Relaxed crystal structures

Sr4Zr3N5 (R-3m), relaxed in r2SCAN:
{"group": "R-3m", "cell": {"a": 3.409, "c": 65.093}, "sites": [["Zr", "3a", 0, 0, 0], ["Zr", "6c", 0, 0, 0.1468], ["Sr", "6c", 0, 0, 0.7101], ["Sr", "6c", 0, 0, 0.4369], ["N", "6c", 0, 0, 0.3521], ["N", "6c", 0, 0, 0.7949], ["N", "3b", 0, 0, 0.5]]}

Ba2ScZr2N3 (P4/nmm), relaxed in r2SCAN:
{"group": "P4/nmm", "origin": 1, "cell": {"a": 4.488, "c": 21.476}, "sites": [["Sc", "2c", 0, 0.5, 0.0004], ["N", "2a", 0, 0, 0], ["Zr", "4f", 0, 0, 0.1028], ["N", "2c", 0, 0.5, 0.1093], ["N", "2c", 0, 0.5, 0.8964], ["Ba", "2c", 0, 0.5, 0.2547], ["Ba", "2c", 0, 0.5, 0.5782]]}

BaSc8Zr31 (P-6m2), relaxed in r2SCAN:
{"group": "P-6m2", "cell": {"a": 6.547, "c": 25.817}, "sites": [["Ba", "1a", 0, 0, 0], ["Zr", "3j", 0.5036, 0.4964, 0], ["Sc", "6n", 0.1713, 0.8287, 0.1052], ["Zr", "2i", "2/3", "1/3", 0.1033], ["Zr", "2g", 0, 0, 0.2023], ["Zr", "6n", 0.5011, 0.4989, 0.2034], ["Zr", "6n", 0.1667, 0.8333, 0.3017], ["Zr", "2i", "2/3", "1/3", 0.3025], ["Sc", "2g", 0, 0, 0.4015], ["Zr", "6n", 0.5002, 0.4998, 0.4008], ["Zr", "3k", 0.1681, 0.8319, 0.5], ["Zr", "1f", "2/3", "1/3", 0.5]]}

Ba3LaZr4Sb4 (P4/nmm), relaxed in r2SCAN:
{"group": "P4/nmm", "origin": 1, "cell": {"a": 4.503, "c": 38.623}, "sites": [["La", "2c", 0, 0.5, 0.0336], ["Sb", "2c", 0, 0.5, 0.9421], ["Zr", "4f", 0, 0, 0.1114], ["Sb", "2c", 0, 0.5, 0.1639], ["Ba", "2c", 0, 0.5, 0.8031], ["Ba", "2c", 0, 0.5, 0.2847], ["Sb", "2c", 0, 0.5, 0.6822], ["Zr", "4f", 0, 0, 0.3699], ["Sb", "2c", 0, 0.5, 0.422], ["Ba", "2c", 0, 0.5, 0.5445]]}

BaZrSb (P4/nmm), relaxed in r2SCAN:
{"group": "P4/nmm", "origin": 1, "cell": {"a": 4.532, "c": 9.919}, "sites": [["Zr", "2a", 0, 0, 0], ["Sb", "2c", 0, 0.5, 0.2026], ["Ba", "2c", 0, 0.5, 0.67]]}

BaZr2As (Cmcm), relaxed in r2SCAN:
{"group": "Cmcm", "cell": {"a": 4.336, "b": 26.626, "c": 4.34}, "sites": [["Zr", "4c", 0, 0.0435, 0.25], ["Zr", "4c", 0, 0.4567, 0.25], ["As", "4c", 0, 0.8829, 0.25], ["Ba", "4c", 0, 0.6679, 0.25]]}

BaZr6Sn (Cmcm), relaxed in r2SCAN:
{"group": "Cmcm", "cell": {"a": 4.572, "b": 41.812, "c": 4.553}, "sites": [["Zr", "4c", 0, 0.0268, 0.25], ["Zr", "4c", 0, 0.4727, 0.25], ["Zr", "4c", 0, 0.9193, 0.25], ["Zr", "4c", 0, 0.5811, 0.25], ["Zr", "4c", 0, 0.1338, 0.25], ["Zr", "4c", 0, 0.3661, 0.25], ["Sn", "4c", 0, 0.8153, 0.25], ["Ba", "4c", 0, 0.7149, 0.25]]}

BaZr12Al2Ge (Cmcm), relaxed in r2SCAN:
{"group": "Cmcm", "cell": {"a": 4.451, "b": 75.299, "c": 4.451}, "sites": [["Zr", "4c", 0, 0.0156, 0.25], ["Zr", "4c", 0, 0.4845, 0.25], ["Al", "4c", 0, 0.9561, 0.25], ["Zr", "4c", 0, 0.5444, 0.25], ["Zr", "4c", 0, 0.0727, 0.25], ["Zr", "4c", 0, 0.4272, 0.25], ["Al", "4c", 0, 0.8983, 0.25], ["Zr", "4c", 0, 0.6012, 0.25], ["Zr", "4c", 0, 0.1303, 0.25], ["Zr", "4c", 0, 0.3697, 0.25], ["Zr", "4c", 0, 0.8389, 0.25], ["Zr", "4c", 0, 0.6612, 0.25], ["Zr", "4c", 0, 0.1913, 0.25], ["Zr", "4c", 0, 0.3087, 0.25], ["Ge", "4c", 0, 0.7835, 0.25], ["Ba", "4c", 0, 0.733, 0.25]]}

BaZr6Pb (Cmcm), relaxed in r2SCAN:
{"group": "Cmcm", "cell": {"a": 4.569, "b": 41.976, "c": 4.582}, "sites": [["Zr", "4c", 0, 0.0265, 0.25], ["Zr", "4c", 0, 0.473, 0.25], ["Zr", "4c", 0, 0.9201, 0.25], ["Zr", "4c", 0, 0.5804, 0.25], ["Zr", "4c", 0, 0.1326, 0.25], ["Zr", "4c", 0, 0.3674, 0.25], ["Pb", "4c", 0, 0.815, 0.25], ["Ba", "4c", 0, 0.7144, 0.25]]}

BaThZr5Pb (Cmcm), relaxed in PBEsol:
{"group": "Cmcm", "cell": {"a": 4.516, "b": 41.832, "c": 4.637}, "sites": [["Zr", "4c", 0, 0.0258, 0.25], ["Zr", "4c", 0, 0.4737, 0.25], ["Zr", "4c", 0, 0.9223, 0.25], ["Zr", "4c", 0, 0.5772, 0.25], ["Th", "4c", 0, 0.1345, 0.25], ["Zr", "4c", 0, 0.3694, 0.25], ["Pb", "4c", 0, 0.8107, 0.25], ["Ba", "4c", 0, 0.7172, 0.25]]}

BaZr6Pb (Cmcm), relaxed in PBEsol:
{"group": "Cmcm", "cell": {"a": 4.507, "b": 41.349, "c": 4.494}, "sites": [["Zr", "4c", 0, 0.0266, 0.25], ["Zr", "4c", 0, 0.4728, 0.25], ["Zr", "4c", 0, 0.9201, 0.25], ["Zr", "4c", 0, 0.5801, 0.25], ["Zr", "4c", 0, 0.1325, 0.25], ["Zr", "4c", 0, 0.3673, 0.25], ["Pb", "4c", 0, 0.8145, 0.25], ["Ba", "4c", 0, 0.7154, 0.25]]}

BaHfZr5Pb (Cmcm), relaxed in r2SCAN:
{"group": "Cmcm", "cell": {"a": 4.566, "b": 41.97, "c": 4.564}, "sites": [["Hf", "4c", 0, 0.0261, 0.25], ["Zr", "4c", 0, 0.4734, 0.25], ["Zr", "4c", 0, 0.9207, 0.25], ["Zr", "4c", 0, 0.5798, 0.25], ["Zr", "4c", 0, 0.1324, 0.25], ["Zr", "4c", 0, 0.3677, 0.25], ["Pb", "4c", 0, 0.8153, 0.25], ["Ba", "4c", 0, 0.7143, 0.25]]}

BaZr5TlN (Pmmn), relaxed in PBEsol:
{"group": "Pmmn", "origin": 1, "cell": {"a": 4.456, "b": 4.453, "c": 19.59}, "sites": [["Zr", "2a", 0, 0, 0.0069], ["Zr", "2b", 0, 0.5, 0.1208], ["Zr", "2b", 0, 0.5, 0.8785], ["N", "2a", 0, 0, 0.1186], ["Zr", "2a", 0, 0, 0.231], ["Zr", "2a", 0, 0, 0.7599], ["Tl", "2b", 0, 0.5, 0.3525], ["Ba", "2b", 0, 0.5, 0.5781]]}

Ba4Zr27InPb4 (P4/mmm), relaxed in r2SCAN:
{"group": "P4/mmm", "cell": {"a": 4.56, "c": 46.613}, "sites": [["In", "1a", 0, 0, 0], ["Zr", "1c", 0.5, 0.5, 0], ["Zr", "4i", 0, 0.5, 0.048], ["Zr", "2g", 0, 0, 0.0963], ["Zr", "2h", 0.5, 0.5, 0.0963], ["Zr", "4i", 0, 0.5, 0.1435], ["Pb", "2g", 0, 0, 0.1909], ["Ba", "2h", 0.5, 0.5, 0.2177], ["Ba", "2g", 0, 0, 0.282], ["Pb", "2h", 0.5, 0.5, 0.3088], ["Zr", "4i", 0, 0.5, 0.3559], ["Zr", "2g", 0, 0, 0.4031], ["Zr", "2h", 0.5, 0.5, 0.4035], ["Zr", "4i", 0, 0.5, 0.4516], ["Zr", "1b", 0, 0, 0.5], ["Zr", "1d", 0.5, 0.5, 0.5]]}

Ba4Zr27InPb4 (Cmm2), relaxed in r2SCAN:
{"group": "Cmm2", "cell": {"a": 6.375, "b": 55.241, "c": 5.793}, "sites": [["In", "2a", 0, 0, -0.0041], ["Zr", "2b", 0, 0.5, 0.0194], ["Zr", "4d", 0.2496, 0, 0.4988], ["Zr", "4e", 0, 0.0461, 0.3144], ["Zr", "4e", 0, 0.5473, 0.3364], ["Zr", "8f", 0.2461, 0.0459, 0.8212], ["Zr", "4e", 0, 0.0922, 0.0152], ["Zr", "4e", 0, 0.5919, 0.006], ["Zr", "8f", 0.2493, 0.0936, 0.5145], ["Zr", "4e", 0, 0.1382, 0.3333], ["Zr", "4e", 0, 0.6379, 0.3014], ["Zr", "8f", 0.2479, 0.1379, 0.8315], ["Pb", "4e", 0, 0.1807, 0.0254], ["Pb", "4e", 0, 0.6802, 0.6173], ["Ba", "4e", 0, 0.7118, 0.1038], ["Ba", "4e", 0, 0.2126, 0.5417]]}
